Relaxed structures from a DFT study of these cases:
- a 2-atom Pt cluster on Pt(111)
- a single Pt adatom on Pt(111)
- a 3-atom Pt cluster on Pt(111)
- a 4-atom Pt cluster on Pt(111)
- a 5-atom Pt cluster on Pt(111)
- a 6-atom Pt cluster on Pt(111)

They can include metastable forms and reference structures, such as a clean host or a free molecule. Learned potentials proposed many of the starting structures, and made any amorphous part.

A slab (Pt70), relaxed in PBEsol with the first 32 atoms held:
70
Lattice="11.0829 0 0 5.5415 9.5981 0 0 0 25.2529" pbc="T T F"
Pt 1.386 0.799 1.996
Pt 4.156 0.799 1.996
Pt 6.927 0.799 1.996
Pt 9.698 0.799 1.996
Pt 2.771 3.199 1.996
Pt 5.542 3.199 1.996
Pt 8.312 3.199 1.996
Pt 11.083 3.199 1.996
Pt 4.156 5.599 1.996
Pt 6.927 5.599 1.996
Pt 9.698 5.599 1.996
Pt 12.469 5.599 1.996
Pt 5.542 7.998 1.996
Pt 8.312 7.998 1.996
Pt 11.083 7.998 1.996
Pt 13.853 7.998 1.996
Pt 2.771 1.6 4.258
Pt 5.542 1.6 4.258
Pt 8.312 1.6 4.258
Pt 11.083 1.6 4.258
Pt 4.156 4 4.258
Pt 6.927 4 4.258
Pt 9.698 4 4.258
Pt 12.469 4 4.258
Pt 5.542 6.399 4.258
Pt 8.312 6.399 4.258
Pt 11.083 6.399 4.258
Pt 13.853 6.399 4.258
Pt 6.927 8.799 4.258
Pt 9.698 8.799 4.258
Pt 12.469 8.799 4.258
Pt 15.239 8.799 4.258
Pt 4.156 2.42 6.49
Pt 6.935 2.405 6.507
Pt 9.697 2.391 6.489
Pt 12.459 2.405 6.508
Pt 2.785 4.822 6.509
Pt 5.526 4.822 6.508
Pt 8.305 4.804 6.49
Pt 11.09 4.804 6.49
Pt 6.899 7.2 6.508
Pt 9.697 7.189 6.508
Pt 12.495 7.2 6.509
Pt 5.529 9.574 6.508
Pt 8.295 9.588 6.49
Pt 11.1 9.588 6.49
Pt 13.866 9.574 6.509
Pt 4.156 7.199 6.585
Pt 4.156 0.8 8.607
Pt 1.271 0.869 8.733
Pt 7.04 0.871 8.731
Pt 2.652 3.263 8.732
Pt 5.659 3.263 8.731
Pt 8.314 7.865 8.733
Pt 11.077 7.864 8.732
Pt 9.697 0.808 8.795
Pt 8.372 3.235 8.797
Pt 11.021 3.234 8.797
Pt 9.697 5.529 8.798
Pt 6.933 5.595 8.795
Pt 12.46 5.595 8.795
Pt 4.155 5.645 8.91
Pt 5.502 7.976 8.909
Pt 13.893 7.976 8.91
Pt 2.803 1.581 10.838
Pt 5.509 1.582 10.838
Pt 4.155 3.792 10.789
Pt 9.697 8.836 10.839
Pt 7.105 8.903 10.793
Pt 12.288 8.903 10.789

A slab (Pt70), relaxed in RPBE with the first 32 atoms held:
70
Lattice="11.2939 0 0 5.6469 9.7808 0 0 0 25.7336" pbc="T T F"
Pt 1.412 0.815 2.034
Pt 4.235 0.815 2.034
Pt 7.059 0.815 2.034
Pt 9.883 0.815 2.034
Pt 2.824 3.26 2.034
Pt 5.647 3.26 2.034
Pt 8.471 3.26 2.034
Pt 11.294 3.26 2.034
Pt 4.235 5.705 2.034
Pt 7.059 5.705 2.034
Pt 9.883 5.705 2.034
Pt 12.706 5.705 2.034
Pt 5.647 8.15 2.034
Pt 8.471 8.15 2.034
Pt 11.294 8.15 2.034
Pt 14.117 8.15 2.034
Pt 2.824 1.631 4.339
Pt 5.647 1.631 4.339
Pt 8.471 1.631 4.339
Pt 11.294 1.631 4.339
Pt 4.235 4.076 4.339
Pt 7.059 4.076 4.339
Pt 9.883 4.076 4.339
Pt 12.706 4.076 4.339
Pt 5.647 6.521 4.339
Pt 8.471 6.521 4.339
Pt 11.294 6.521 4.339
Pt 14.117 6.521 4.339
Pt 7.059 8.966 4.339
Pt 9.883 8.966 4.339
Pt 12.706 8.966 4.339
Pt 15.529 8.966 4.339
Pt 8.475 0.046 6.606
Pt 1.414 2.435 6.637
Pt 4.242 2.434 6.638
Pt 7.071 2.434 6.648
Pt 9.877 2.434 6.648
Pt 2.829 4.845 6.58
Pt 5.717 4.876 6.597
Pt 11.233 4.877 6.596
Pt 4.255 7.346 6.615
Pt 12.695 7.347 6.615
Pt 8.474 9.771 6.627
Pt 8.475 4.924 6.718
Pt 7.063 7.326 6.655
Pt 9.888 7.327 6.656
Pt 5.653 9.773 6.651
Pt 11.295 9.773 6.652
Pt 4.243 5.591 8.743
Pt 12.708 5.592 8.742
Pt 14.124 8.131 8.767
Pt 1.423 0.811 8.973
Pt 4.227 0.81 8.975
Pt 7.049 0.906 9.029
Pt 9.898 0.906 9.029
Pt 5.664 3.234 8.97
Pt 11.283 3.235 8.969
Pt 8.473 3.29 8.992
Pt 8.476 8.128 8.965
Pt 5.787 8.187 9.003
Pt 11.166 8.19 9.005
Pt 2.828 3.111 9.056
Pt 7.08 5.67 9.16
Pt 9.872 5.671 9.159
Pt 14.12 4.944 10.946
Pt 5.177 6.437 11.027
Pt 11.777 6.441 11.025
Pt 12.817 8.909 10.974
Pt 15.432 8.906 10.974
Pt 14.124 7.088 12.373

A slab (Pt70), relaxed in PBEsol with the first 32 atoms held:
70
Lattice="11.0829 0 0 5.5415 9.5981 0 0 0 25.2529" pbc="T T F"
Pt 1.386 0.799 1.996
Pt 4.156 0.799 1.996
Pt 6.927 0.799 1.996
Pt 9.698 0.799 1.996
Pt 2.771 3.199 1.996
Pt 5.542 3.199 1.996
Pt 8.312 3.199 1.996
Pt 11.083 3.199 1.996
Pt 4.156 5.599 1.996
Pt 6.927 5.599 1.996
Pt 9.698 5.599 1.996
Pt 12.469 5.599 1.996
Pt 5.542 7.998 1.996
Pt 8.312 7.998 1.996
Pt 11.083 7.998 1.996
Pt 13.853 7.998 1.996
Pt 2.771 1.6 4.258
Pt 5.542 1.6 4.258
Pt 8.312 1.6 4.258
Pt 11.083 1.6 4.258
Pt 4.156 4 4.258
Pt 6.927 4 4.258
Pt 9.698 4 4.258
Pt 12.469 4 4.258
Pt 5.542 6.399 4.258
Pt 8.312 6.399 4.258
Pt 11.083 6.399 4.258
Pt 13.853 6.399 4.258
Pt 6.927 8.799 4.258
Pt 9.698 8.799 4.258
Pt 12.469 8.799 4.258
Pt 15.239 8.799 4.258
Pt 8.316 0.046 6.485
Pt 1.384 2.389 6.514
Pt 4.166 2.388 6.515
Pt 6.939 2.394 6.524
Pt 9.693 2.393 6.523
Pt 2.775 4.753 6.451
Pt 5.609 4.785 6.476
Pt 11.024 4.785 6.474
Pt 4.177 7.21 6.487
Pt 6.933 7.191 6.53
Pt 9.7 7.192 6.53
Pt 12.456 7.211 6.487
Pt 5.547 9.595 6.526
Pt 8.316 9.592 6.509
Pt 11.085 9.596 6.526
Pt 8.316 4.832 6.588
Pt 4.158 5.499 8.576
Pt 12.475 5.5 8.575
Pt 13.858 7.978 8.607
Pt 1.394 0.794 8.807
Pt 4.154 0.793 8.808
Pt 6.923 0.893 8.847
Pt 9.71 0.892 8.848
Pt 5.555 3.183 8.805
Pt 8.316 3.236 8.818
Pt 11.077 3.183 8.803
Pt 5.668 8.033 8.822
Pt 8.318 7.982 8.799
Pt 10.968 8.035 8.822
Pt 2.776 3.051 8.861
Pt 6.945 5.574 8.973
Pt 9.692 5.574 8.971
Pt 13.855 4.824 10.73
Pt 5.068 6.322 10.816
Pt 11.567 6.325 10.815
Pt 12.569 8.754 10.765
Pt 15.149 8.752 10.765
Pt 13.858 6.949 12.093
